Relaxed structures from a DFT study of Sc substituting for Al at the metastable form of the coincidence interface of Al3Sc(111) with N-terminated wurtzite AlN(000-1)

They can include metastable forms and reference structures, such as a clean host or a free molecule. Learned potentials proposed many of the starting structures, and made any amorphous part.

A periodic cell (Al132N52Sc28), relaxed in r2SCAN with the first 42 atoms held:
212
Lattice="11.5584 0 0 -5.7792 10.0099 0 0.3894 -1.8111 26.6901" pbc="T T T"
Al 9.42 2.101 21.526
N 1.853 -0.724 21.648
N 4.977 0.054 21.647
N 8.051 0.807 21.589
N -0.331 1.564 21.59
N 5.889 3.166 21.634
N -2.583 3.933 21.593
N 0.543 4.616 21.643
N 3.635 5.432 21.63
N -1.694 6.969 21.648
N 4.478 8.525 21.636
N 2.796 2.352 21.708
N 6.724 6.248 21.71
N 1.389 7.705 21.703
Al 0.049 -0.235 22.244
Al 3.196 0.533 22.243
Al 6.301 1.373 22.24
Al -1.216 5.163 22.246
Al 1.875 5.885 22.248
Al 4.902 6.737 22.244
Al -3.457 7.501 22.243
Al -0.384 8.271 22.239
Al 8.496 -0.977 22.255
Al 0.986 2.839 22.268
Al 4.128 3.683 22.251
Al 7.207 4.435 22.262
Al 2.168 -0.406 24.785
Al 5.074 -0.422 24.788
Al 5.026 4.549 24.825
Al 2.16 4.64 24.823
Al -2.169 7.077 24.792
Al 3.672 7.075 24.819
Al 8.001 -0.41 24.886
Al 10.89 -0.394 24.856
Al 6.504 2.029 24.861
Al 0.692 2.117 24.888
Sc 3.564 2.085 24.885
Al 7.94 4.536 24.891
Al -0.761 4.61 24.861
Sc 6.538 7.043 24.883
Sc 0.753 7.132 24.888
Sc 9.395 2.08 24.975
Al 3.23 2.207 0.534
Al 1.768 4.739 0.539
Al 4.668 4.702 0.521
Al 0.323 7.227 0.518
Al 6.099 7.198 0.537
Al -3.995 9.73 0.534
Al -1.122 9.722 0.532
Al 1.807 9.721 0.535
Al 4.684 9.728 0.518
Sc 0.361 2.239 0.575
Sc 6.121 2.181 0.574
Al 9.024 2.206 0.572
Al -1.114 4.738 0.574
Al 7.54 4.701 0.572
Sc -2.588 7.228 0.574
Sc 3.225 7.219 0.575
Al 0.338 0.541 2.916
Sc 3.223 0.538 2.91
Al 6.114 0.534 2.916
Sc 9.008 0.529 2.913
Al -1.109 3.043 2.934
Al 1.782 3.046 2.916
Al 4.667 3.032 2.923
Al 7.556 3.032 2.938
Al -2.566 5.54 2.933
Al 3.219 5.543 2.924
Sc 6.098 5.535 2.916
Sc 0.335 5.552 2.912
Al -4.013 8.044 2.908
Al -1.118 8.047 2.912
Al 1.783 8.044 2.918
Al 4.664 8.038 2.919
Al 1.774 1.364 5.275
Al 4.674 1.364 5.29
Al 7.554 1.355 5.297
Al 10.441 1.355 5.285
Al 0.336 3.879 5.282
Sc 3.22 3.864 5.288
Al 6.101 3.867 5.306
Sc 8.995 3.867 5.32
Al -1.11 6.367 5.281
Al 1.779 6.37 5.295
Al 4.66 6.365 5.301
Al 7.531 6.363 5.279
Al -2.565 8.864 5.266
Sc 0.332 8.866 5.259
Al 3.22 8.867 5.293
Sc 6.106 8.864 5.267
Al 1.794 -0.275 7.637
Al 4.608 -0.326 7.625
Al 10.445 -0.285 7.648
Sc 0.331 2.239 7.616
Sc -2.619 7.165 7.605
Al 0.3 7.188 7.633
Al 7.505 -0.332 7.668
Al 3.24 2.132 7.684
Sc 6.147 2.172 7.678
Al 9.006 2.196 7.682
Al -1.117 4.702 7.685
Al 1.799 4.686 7.673
Al 4.676 4.673 7.685
Al 7.537 4.7 7.704
Sc 3.212 7.202 7.691
Al 6.094 7.231 7.685
Al -1.292 8.04 9.844
Al 0.444 0.625 9.87
Al 5.861 0.287 9.965
Al 4.667 2.834 10.005
Al 1.958 2.97 10.002
Al 3.268 5.512 10.033
Al 1.688 7.998 10.041
Al 4.652 8.14 10.04
Al -4.074 8.271 10.015
Sc 8.903 0.547 10.055
Al -1.083 3.052 10.056
Al 7.685 3.101 10.07
Al -2.54 5.537 10.054
Sc 0.384 5.469 10.071
Sc 6.128 5.572 10.126
Sc 3.153 0.544 11.967
Sc 0.039 -0.535 12.306
Sc 6.347 1.74 12.256
Al 0.699 2.713 12.335
Sc 3.632 3.883 12.303
Al -3.231 7.341 12.348
Sc -0.114 8.366 12.287
Al 9.377 2.236 12.423
Al 7.529 4.535 12.43
Al -1.272 5.104 12.438
Al 1.885 6.244 12.421
Al 4.704 6.654 12.426
Al 2.917 8.913 12.44
N 3.19 0.569 14.159
N 6.319 1.391 14.334
N 0.948 2.88 14.282
N 4.061 3.66 14.345
N -3.467 7.48 14.285
N 8.529 -0.951 14.396
N 0.085 -0.222 14.382
N 9.421 2.104 14.369
N 7.212 4.439 14.351
N -1.222 5.189 14.376
N 1.858 5.965 14.371
N 4.97 6.722 14.369
N -0.345 8.292 14.361
Al 1.893 -0.718 14.811
Al 4.963 0.093 14.802
Al 2.737 2.334 14.807
Al -1.673 6.997 14.847
Al 8.083 0.839 14.882
Al -0.369 1.575 14.867
Al 5.845 3.186 14.875
Al -2.568 3.905 14.879
Al 0.545 4.675 14.86
Al 3.629 5.458 14.897
Al 6.747 6.229 14.852
Al 1.421 7.765 14.887
Al 4.52 8.513 14.893
N 1.888 -0.719 16.729
N 4.959 0.074 16.727
N 2.747 2.344 16.72
N 8.087 0.837 16.812
N -0.365 1.596 16.797
N 5.859 3.159 16.768
N -2.579 3.899 16.808
N 0.543 4.662 16.766
N 3.636 5.445 16.792
N 6.754 6.231 16.757
N -1.696 6.99 16.756
N 1.41 7.751 16.781
N 4.524 8.514 16.789
Al 8.522 -0.988 17.3
Al 0.1 -0.225 17.266
Al 3.195 0.567 17.296
Al 6.284 1.353 17.275
Al 9.422 2.109 17.342
Al 0.994 2.875 17.292
Al 4.071 3.64 17.289
Al 7.188 4.443 17.295
Al -1.23 5.2 17.283
Al 1.856 5.958 17.312
Al 4.978 6.724 17.313
Al -3.466 7.498 17.298
Al -0.368 8.283 17.28
N 8.505 -1.006 19.199
N 0.097 -0.237 19.174
N 3.19 0.565 19.202
N 6.273 1.346 19.178
N 1.017 2.867 19.192
N 4.083 3.639 19.196
N 7.179 4.455 19.195
N -1.225 5.207 19.185
N 1.855 5.947 19.212
N 4.969 6.725 19.213
N -3.472 7.492 19.206
N -0.365 8.276 19.197
N 9.422 2.105 19.336
Al 1.867 -0.729 19.746
Al 4.961 0.053 19.744
Al 8.001 0.754 19.682
Al -0.256 1.551 19.684
Al 5.862 3.152 19.739
Al -2.604 4.009 19.686
Al 0.541 4.654 19.749
Al 3.636 5.436 19.737
Al -1.689 6.993 19.743
Al 4.511 8.516 19.74
Al 2.784 2.359 19.778
Al 6.734 6.241 19.777
Al 1.395 7.723 19.768

A periodic cell (Al132N52Sc28), relaxed in r2SCAN with the first 42 atoms held:
212
Lattice="11.5584 0 0 -5.7792 10.0099 0 0.3894 -1.8111 26.6901" pbc="T T T"
Al 9.42 2.101 21.526
N 1.853 -0.724 21.648
N 4.977 0.054 21.647
N 8.051 0.807 21.589
N -0.331 1.564 21.59
N 5.889 3.166 21.634
N -2.583 3.933 21.593
N 0.543 4.616 21.643
N 3.635 5.432 21.63
N -1.694 6.969 21.648
N 4.478 8.525 21.636
N 2.796 2.352 21.708
N 6.724 6.248 21.71
N 1.389 7.705 21.703
Al 0.049 -0.235 22.244
Al 3.196 0.533 22.243
Al 6.301 1.373 22.24
Al -1.216 5.163 22.246
Al 1.875 5.885 22.248
Al 4.902 6.737 22.244
Al -3.457 7.501 22.243
Al -0.384 8.271 22.239
Al 8.496 -0.977 22.255
Al 0.986 2.839 22.268
Al 4.128 3.683 22.251
Al 7.207 4.435 22.262
Al 2.168 -0.406 24.785
Al 5.074 -0.422 24.788
Al 5.026 4.549 24.825
Al 2.16 4.64 24.823
Al -2.169 7.077 24.792
Al 3.672 7.075 24.819
Al 8.001 -0.41 24.886
Al 10.89 -0.394 24.856
Al 6.504 2.029 24.861
Al 0.692 2.117 24.888
Sc 3.564 2.085 24.885
Al 7.94 4.536 24.891
Al -0.761 4.61 24.861
Sc 6.538 7.043 24.883
Sc 0.753 7.132 24.888
Sc 9.395 2.08 24.975
Al 3.225 2.221 0.534
Al 4.662 4.715 0.519
Al 1.764 4.752 0.54
Al 0.318 7.239 0.519
Al 6.095 7.209 0.535
Al -4 9.743 0.532
Al -1.127 9.734 0.532
Al 1.8 9.731 0.535
Al 4.679 9.74 0.515
Sc 6.116 2.192 0.569
Al 9.018 2.218 0.57
Sc 0.355 2.252 0.572
Al 7.536 4.714 0.571
Al -1.12 4.752 0.575
Sc -2.593 7.242 0.575
Sc 3.22 7.232 0.576
Sc 9 0.549 2.906
Al 0.328 0.565 2.912
Sc 3.21 0.557 2.907
Al 6.103 0.551 2.912
Al -1.119 3.069 2.928
Al 1.774 3.071 2.912
Al 4.654 3.056 2.914
Al 7.548 3.058 2.926
Al -2.575 5.569 2.935
Sc 0.323 5.578 2.917
Al 3.209 5.567 2.925
Sc 6.09 5.56 2.913
Al -4.019 8.064 2.913
Al -1.129 8.069 2.918
Al 1.771 8.065 2.921
Al 4.655 8.058 2.919
Al 1.758 1.397 5.267
Al 4.652 1.389 5.268
Al 7.543 1.385 5.265
Al 10.426 1.389 5.272
Al 0.323 3.917 5.277
Sc 3.205 3.894 5.29
Al 6.087 3.908 5.277
Sc 8.983 3.904 5.314
Al -1.127 6.402 5.303
Al 1.76 6.4 5.308
Al 4.649 6.395 5.304
Al 7.528 6.401 5.298
Al -2.583 8.884 5.276
Sc 0.312 8.89 5.276
Al 3.207 8.888 5.283
Sc 6.09 8.898 5.262
Al 4.58 -0.266 7.645
Al 7.521 -0.274 7.621
Al 10.436 -0.25 7.623
Al 1.775 -0.231 7.631
Sc 6.12 2.234 7.574
Sc 0.313 2.282 7.59
Al 3.222 2.181 7.677
Al 8.988 2.241 7.657
Al -1.12 4.746 7.698
Al 1.774 4.739 7.694
Al 4.658 4.716 7.678
Al 7.523 4.74 7.688
Sc -2.605 7.211 7.669
Al 0.286 7.246 7.694
Sc 3.202 7.242 7.708
Al 6.096 7.274 7.682
Al 5.972 0.4 9.811
Al 0.388 0.688 9.843
Sc 8.944 0.558 9.996
Al 4.679 2.813 9.988
Al 1.951 3.004 10.007
Al 7.602 3.03 10.034
Al -1.127 3.059 10.007
Al -2.582 5.443 10.047
Al 3.245 5.546 10.049
Al -1.271 8.168 10.043
Al -4.098 8.393 9.988
Sc 0.317 5.547 10.133
Sc 6.11 5.6 10.1
Al 1.657 8.096 10.091
Al 4.628 8.159 10.069
Sc 3.242 0.532 11.961
Sc -3.063 7.247 12.25
Sc 0.062 -0.481 12.3
Sc 6.403 1.512 12.284
Al 0.691 2.707 12.347
Sc 3.664 3.872 12.301
Al 9.395 2.15 12.436
Al 7.464 4.436 12.407
Al -1.28 4.817 12.429
Al 1.901 6.272 12.425
Al 4.709 6.661 12.416
Al -0.076 8.489 12.383
Al 2.812 8.995 12.447
N 3.206 0.556 14.162
N 0.963 2.865 14.291
N 4.065 3.653 14.344
N 7.208 4.409 14.35
N -3.422 7.459 14.312
N -0.342 8.236 14.304
N 8.536 -0.963 14.405
N 0.094 -0.238 14.382
N 6.332 1.368 14.375
N 9.424 2.072 14.395
N -1.23 5.152 14.356
N 1.854 5.969 14.352
N 4.976 6.724 14.355
Al 1.911 -0.739 14.804
Al 4.972 0.056 14.781
Al 2.75 2.319 14.808
Al 6.764 6.214 14.834
Al 8.092 0.822 14.916
Al -0.358 1.56 14.873
Al 5.847 3.161 14.871
Al -2.577 3.874 14.884
Al 0.549 4.662 14.85
Al 3.635 5.455 14.886
Al -1.647 6.954 14.883
Al 1.422 7.757 14.888
Al 4.529 8.506 14.898
N 1.893 -0.73 16.728
N 4.965 0.041 16.716
N 2.757 2.332 16.721
N 6.757 6.216 16.747
N 8.094 0.822 16.834
N -0.356 1.585 16.802
N 5.859 3.146 16.77
N -2.577 3.886 16.814
N 0.549 4.653 16.759
N 3.637 5.439 16.782
N -1.676 6.97 16.771
N 1.411 7.743 16.779
N 4.529 8.505 16.791
Al 8.528 -1.001 17.308
Al 0.108 -0.235 17.268
Al 3.203 0.552 17.29
Al 6.282 1.338 17.268
Al 9.429 2.098 17.348
Al 1.003 2.864 17.289
Al 4.075 3.632 17.286
Al 7.186 4.43 17.293
Al -1.222 5.179 17.293
Al 1.86 5.949 17.311
Al 4.983 6.713 17.309
Al -3.463 7.486 17.286
Al -0.36 8.27 17.302
N 8.507 -1.016 19.204
N 0.101 -0.244 19.176
N 3.194 0.558 19.199
N 6.271 1.339 19.176
N 1.021 2.862 19.19
N 4.084 3.635 19.194
N 7.18 4.449 19.194
N -1.221 5.197 19.189
N 1.857 5.941 19.21
N 4.972 6.718 19.21
N -3.469 7.484 19.2
N -0.361 8.268 19.207
N 9.425 2.1 19.34
Al 1.871 -0.736 19.744
Al 4.963 0.049 19.747
Al 8.001 0.748 19.679
Al -0.252 1.546 19.684
Al 5.863 3.146 19.738
Al -2.604 4.003 19.687
Al 3.639 5.431 19.738
Al -1.688 6.985 19.744
Al 4.515 8.51 19.741
Al 2.787 2.353 19.776
Al 0.545 4.647 19.751
Al 6.736 6.235 19.776
Al 1.4 7.716 19.774

A periodic cell (Al132N52Sc28), relaxed in r2SCAN with the first 42 atoms held:
212
Lattice="11.5584 0 0 -5.7792 10.0099 0 0.3894 -1.8111 26.6901" pbc="T T T"
Al 9.42 2.101 21.526
N 1.853 -0.724 21.648
N 4.977 0.054 21.647
N 8.051 0.807 21.589
N -0.331 1.564 21.59
N 5.889 3.166 21.634
N -2.583 3.933 21.593
N 0.543 4.616 21.643
N 3.635 5.432 21.63
N -1.694 6.969 21.648
N 4.478 8.525 21.636
N 2.796 2.352 21.708
N 6.724 6.248 21.71
N 1.389 7.705 21.703
Al 0.049 -0.235 22.244
Al 3.196 0.533 22.243
Al 6.301 1.373 22.24
Al -1.216 5.163 22.246
Al 1.875 5.885 22.248
Al 4.902 6.737 22.244
Al -3.457 7.501 22.243
Al -0.384 8.271 22.239
Al 8.496 -0.977 22.255
Al 0.986 2.839 22.268
Al 4.128 3.683 22.251
Al 7.207 4.435 22.262
Al 2.168 -0.406 24.785
Al 5.074 -0.422 24.788
Al 5.026 4.549 24.825
Al 2.16 4.64 24.823
Al -2.169 7.077 24.792
Al 3.672 7.075 24.819
Al 8.001 -0.41 24.886
Al 10.89 -0.394 24.856
Al 6.504 2.029 24.861
Al 0.692 2.117 24.888
Sc 3.564 2.085 24.885
Al 7.94 4.536 24.891
Al -0.761 4.61 24.861
Sc 6.538 7.043 24.883
Sc 0.753 7.132 24.888
Sc 9.395 2.08 24.975
Al 3.242 2.222 0.534
Al 4.679 4.717 0.518
Al 1.781 4.754 0.54
Al 0.335 7.242 0.518
Al 6.113 7.213 0.537
Al -3.982 9.746 0.532
Al -1.108 9.736 0.533
Al 1.819 9.734 0.535
Al 4.698 9.743 0.517
Sc 6.135 2.196 0.568
Al 9.038 2.22 0.571
Sc 0.374 2.252 0.575
Al 7.554 4.717 0.573
Al -1.103 4.753 0.574
Sc -2.575 7.245 0.575
Sc 3.239 7.236 0.576
Al 0.361 0.571 2.922
Sc 3.243 0.565 2.909
Al 6.138 0.555 2.908
Sc 9.037 0.555 2.91
Al -1.085 3.072 2.934
Al 1.804 3.074 2.916
Al 4.687 3.063 2.91
Al 7.585 3.064 2.925
Al -2.54 5.574 2.935
Sc 0.357 5.58 2.915
Al 3.242 5.573 2.923
Sc 6.123 5.566 2.913
Al -3.986 8.072 2.916
Al -1.098 8.074 2.915
Al 1.806 8.071 2.919
Al 4.691 8.066 2.921
Al 1.803 1.405 5.288
Al 4.702 1.397 5.264
Al 7.597 1.39 5.263
Al 10.478 1.396 5.294
Al 0.368 3.912 5.293
Sc 3.257 3.904 5.278
Al 6.137 3.92 5.275
Sc 9.027 3.907 5.316
Al -1.081 6.407 5.293
Al 1.806 6.409 5.3
Al 4.697 6.405 5.302
Al 7.571 6.409 5.292
Al -2.537 8.898 5.272
Sc 0.362 8.9 5.264
Al 3.259 8.901 5.287
Sc 6.139 8.91 5.28
Al 4.648 -0.263 7.622
Al 7.584 -0.265 7.628
Sc 6.194 2.243 7.56
Al 1.846 -0.219 7.665
Al 10.496 -0.239 7.665
Al 3.297 2.195 7.659
Al 9.041 2.245 7.68
Sc 0.359 2.281 7.65
Al 1.833 4.733 7.674
Al 4.713 4.725 7.66
Al -1.087 4.759 7.687
Al 7.571 4.76 7.69
Sc -2.553 7.23 7.654
Sc 3.25 7.249 7.692
Al 0.339 7.257 7.674
Al 6.143 7.27 7.68
Al 6.01 0.387 9.789
Al 2.093 3.02 9.942
Al 0.523 0.678 9.977
Al 4.775 2.818 9.951
Al 7.621 3.093 10.042
Al -1.181 3.166 10.036
Al 3.281 5.562 10.041
Al -1.222 8.123 10.034
Al 4.673 8.153 10.028
Al -3.997 8.3 10.016
Sc 9.031 0.593 10.068
Sc 0.368 5.529 10.073
Al -2.573 5.592 10.062
Sc 6.123 5.636 10.116
Al 1.686 8.084 10.077
Sc 3.252 0.45 11.954
Sc 0.612 2.669 12.249
Sc 11.624 -0.675 12.303
Sc 6.377 1.482 12.279
Sc 3.734 3.836 12.283
Al -3.394 7.212 12.323
Al 9.225 2.267 12.431
Al 7.417 4.462 12.437
Al -1.334 4.989 12.415
Al 1.846 6.192 12.433
Al 4.663 6.643 12.415
Al -0.084 8.434 12.396
Al 2.77 8.986 12.459
N 3.184 0.533 14.158
N 0.925 2.835 14.328
N 4.043 3.643 14.342
N -3.481 7.448 14.254
N -0.365 8.232 14.305
N 8.51 -0.967 14.413
N 0.065 -0.242 14.364
N 6.305 1.362 14.373
N 9.399 2.088 14.388
N 7.178 4.417 14.367
N -1.256 5.167 14.356
N 1.827 5.958 14.365
N 4.938 6.713 14.36
Al 1.882 -0.739 14.801
Al 4.953 0.047 14.783
Al 2.723 2.307 14.8
Al 6.718 6.207 14.848
Al -1.692 6.962 14.838
Al 8.07 0.825 14.908
Al -0.399 1.546 14.9
Al 5.824 3.153 14.874
Al -2.597 3.888 14.886
Al 0.517 4.649 14.852
Al 3.604 5.439 14.888
Al 1.396 7.747 14.892
Al 4.497 8.498 14.902
N 1.872 -0.74 16.719
N 4.948 0.038 16.716
N 2.744 2.323 16.719
N -1.71 6.975 16.746
N 8.076 0.821 16.83
N -0.383 1.573 16.816
N 5.842 3.142 16.772
N -2.595 3.888 16.814
N 0.524 4.651 16.761
N 3.618 5.431 16.785
N 6.737 6.22 16.752
N 1.39 7.739 16.782
N 4.51 8.501 16.793
Al 8.507 -1.002 17.307
Al 0.089 -0.244 17.276
Al 3.187 0.546 17.288
Al 6.265 1.334 17.269
Al 0.986 2.86 17.278
Al 4.058 3.625 17.288
Al 7.169 4.429 17.293
Al -1.244 5.187 17.285
Al 1.84 5.944 17.31
Al 4.961 6.708 17.313
Al -3.48 7.483 17.297
Al -0.383 8.264 17.294
Al 9.406 2.099 17.354
N 8.497 -1.016 19.204
N 0.092 -0.248 19.179
N 3.183 0.554 19.198
N 6.262 1.336 19.176
N 1.011 2.86 19.184
N 4.074 3.632 19.196
N 7.169 4.448 19.194
N -1.233 5.2 19.185
N 1.847 5.939 19.21
N 4.961 6.716 19.212
N -3.479 7.483 19.204
N -0.373 8.265 19.203
N 9.414 2.1 19.342
Al 1.863 -0.737 19.748
Al 4.954 0.046 19.746
Al 7.992 0.747 19.682
Al -0.26 1.545 19.681
Al 5.854 3.143 19.738
Al -2.613 4.004 19.687
Al 0.535 4.645 19.748
Al 3.628 5.428 19.738
Al -1.696 6.984 19.747
Al 4.504 8.508 19.742
Al 2.777 2.351 19.774
Al 6.725 6.233 19.778
Al 1.389 7.714 19.771

A periodic cell (Al132N52Sc28), relaxed in r2SCAN with the first 42 atoms held:
212
Lattice="11.5584 0 0 -5.7792 10.0099 0 0.3894 -1.8111 26.6901" pbc="T T T"
Al 9.42 2.101 21.526
N 1.853 -0.724 21.648
N 4.977 0.054 21.647
N 8.051 0.807 21.589
N -0.331 1.564 21.59
N 5.889 3.166 21.634
N -2.583 3.933 21.593
N 0.543 4.616 21.643
N 3.635 5.432 21.63
N -1.694 6.969 21.648
N 4.478 8.525 21.636
N 2.796 2.352 21.708
N 6.724 6.248 21.71
N 1.389 7.705 21.703
Al 0.049 -0.235 22.244
Al 3.196 0.533 22.243
Al 6.301 1.373 22.24
Al -1.216 5.163 22.246
Al 1.875 5.885 22.248
Al 4.902 6.737 22.244
Al -3.457 7.501 22.243
Al -0.384 8.271 22.239
Al 8.496 -0.977 22.255
Al 0.986 2.839 22.268
Al 4.128 3.683 22.251
Al 7.207 4.435 22.262
Al 2.168 -0.406 24.785
Al 5.074 -0.422 24.788
Al 5.026 4.549 24.825
Al 2.16 4.64 24.823
Al -2.169 7.077 24.792
Al 3.672 7.075 24.819
Al 8.001 -0.41 24.886
Al 10.89 -0.394 24.856
Al 6.504 2.029 24.861
Al 0.692 2.117 24.888
Sc 3.564 2.085 24.885
Al 7.94 4.536 24.891
Al -0.761 4.61 24.861
Sc 6.538 7.043 24.883
Sc 0.753 7.132 24.888
Sc 9.395 2.08 24.975
Al 3.237 2.213 0.53
Al 1.777 4.746 0.536
Al 4.675 4.71 0.516
Al 0.33 7.233 0.515
Al 6.108 7.204 0.534
Al -3.987 9.737 0.53
Al -1.114 9.728 0.529
Al 1.814 9.726 0.531
Al 4.691 9.735 0.514
Sc 0.369 2.245 0.571
Sc 6.129 2.187 0.568
Al 9.033 2.211 0.566
Al -1.107 4.746 0.57
Al 7.548 4.709 0.57
Sc -2.58 7.236 0.572
Sc 3.233 7.228 0.572
Sc 3.235 0.549 2.904
Al 6.127 0.543 2.909
Sc 9.024 0.54 2.902
Al 0.352 0.557 2.913
Al 4.679 3.046 2.909
Al 7.572 3.046 2.923
Al -1.094 3.056 2.925
Al 1.796 3.059 2.908
Sc 6.113 5.549 2.911
Al -2.551 5.559 2.929
Sc 0.349 5.565 2.904
Al 3.233 5.559 2.916
Al -3.996 8.056 2.908
Al -1.107 8.059 2.91
Al 1.794 8.056 2.913
Al 4.681 8.05 2.913
Al 1.793 1.383 5.274
Al 4.686 1.374 5.274
Al 7.578 1.371 5.27
Al 10.462 1.377 5.277
Al 0.355 3.892 5.268
Sc 3.246 3.881 5.271
Al 6.123 3.886 5.279
Sc 9.008 3.881 5.301
Al -1.096 6.382 5.282
Al 1.798 6.388 5.284
Al 4.688 6.383 5.295
Al 7.559 6.386 5.288
Al -2.552 8.875 5.263
Sc 0.344 8.879 5.261
Al 3.243 8.881 5.277
Sc 6.126 8.887 5.263
Al 4.619 -0.288 7.629
Al 7.558 -0.295 7.623
Al 10.476 -0.254 7.636
Al 1.821 -0.237 7.639
Sc 6.17 2.205 7.603
Sc 0.348 2.268 7.629
Al -1.093 4.73 7.64
Al 1.841 4.71 7.631
Sc -2.568 7.217 7.646
Al 0.334 7.235 7.645
Al 3.274 2.167 7.669
Al 9.024 2.238 7.673
Al 4.712 4.694 7.676
Al 7.57 4.728 7.691
Sc 3.249 7.224 7.676
Al 6.134 7.263 7.684
Al 5.95 0.293 9.847
Al 0.45 0.656 9.9
Sc 8.959 0.564 10.013
Al 4.723 2.779 10.003
Al 2.014 2.988 9.97
Al -2.523 5.513 9.959
Sc 0.459 5.511 9.957
Al 3.307 5.536 10.027
Al 1.728 8.067 10.041
Al 4.668 8.157 10.033
Al -4.015 8.329 10.03
Al -1.073 3.098 10.092
Al 7.657 3.071 10.082
Sc 6.145 5.606 10.131
Al -1.262 7.963 10.127
Sc 3.206 0.497 11.963
Sc 0.053 -0.583 12.305
Sc 6.389 1.52 12.263
Al 0.738 2.643 12.319
Sc 3.638 3.864 12.29
Al -3.344 7.234 12.339
Al 9.326 2.258 12.429
Sc -1.15 5.164 12.406
Al 1.842 6.257 12.415
Al 4.667 6.657 12.412
Al -0.053 8.423 12.415
Al 2.79 8.984 12.448
Al 7.509 4.469 12.452
N 3.189 0.549 14.162
N 0.941 2.86 14.281
N 4.047 3.653 14.337
N -3.487 7.476 14.285
N -0.361 8.255 14.323
N 8.518 -0.958 14.411
N 0.071 -0.233 14.376
N 6.316 1.375 14.362
N 9.415 2.084 14.385
N 7.182 4.425 14.373
N 1.845 5.968 14.373
N 4.945 6.724 14.353
N -1.233 5.185 14.466
Al 1.881 -0.725 14.813
Al 4.96 0.068 14.791
Al 2.735 2.317 14.803
Al 8.08 0.831 14.907
Al -0.38 1.562 14.875
Al 5.829 3.165 14.872
Al -2.588 3.888 14.885
Al 0.553 4.657 14.893
Al 3.618 5.452 14.894
Al 6.724 6.219 14.851
Al -1.702 6.994 14.871
Al 1.408 7.758 14.896
Al 4.504 8.509 14.901
N 1.877 -0.725 16.731
N 4.954 0.053 16.721
N 2.744 2.334 16.718
N 8.081 0.828 16.829
N -0.37 1.588 16.804
N 5.844 3.148 16.771
N -2.595 3.886 16.819
N 0.549 4.649 16.785
N 3.629 5.439 16.79
N 6.742 6.227 16.757
N -1.708 6.998 16.771
N 1.396 7.746 16.788
N 4.515 8.508 16.794
Al 8.514 -0.995 17.307
Al 0.092 -0.231 17.273
Al 3.191 0.556 17.293
Al 6.273 1.344 17.273
Al 0.994 2.86 17.3
Al 4.063 3.633 17.29
Al 7.174 4.434 17.293
Al -1.24 5.192 17.265
Al 1.854 5.953 17.32
Al 4.969 6.717 17.317
Al -3.481 7.495 17.305
Al -0.376 8.277 17.302
Al 9.416 2.103 17.35
N 8.501 -1.011 19.204
N 0.093 -0.242 19.178
N 3.187 0.56 19.201
N 6.267 1.341 19.178
N 1.015 2.86 19.197
N 4.077 3.636 19.198
N 7.172 4.452 19.196
N -1.229 5.203 19.177
N 1.853 5.944 19.216
N 4.964 6.721 19.215
N -3.479 7.489 19.21
N -0.368 8.272 19.209
N 9.42 2.101 19.342
Al 1.864 -0.732 19.748
Al 4.958 0.051 19.748
Al 7.996 0.751 19.681
Al -0.259 1.547 19.686
Al 5.858 3.148 19.738
Al -2.608 4.007 19.682
Al 0.536 4.65 19.746
Al 3.632 5.432 19.74
Al -1.694 6.986 19.742
Al 4.507 8.512 19.742
Al 2.781 2.354 19.779
Al 6.728 6.236 19.779
Al 1.393 7.719 19.773
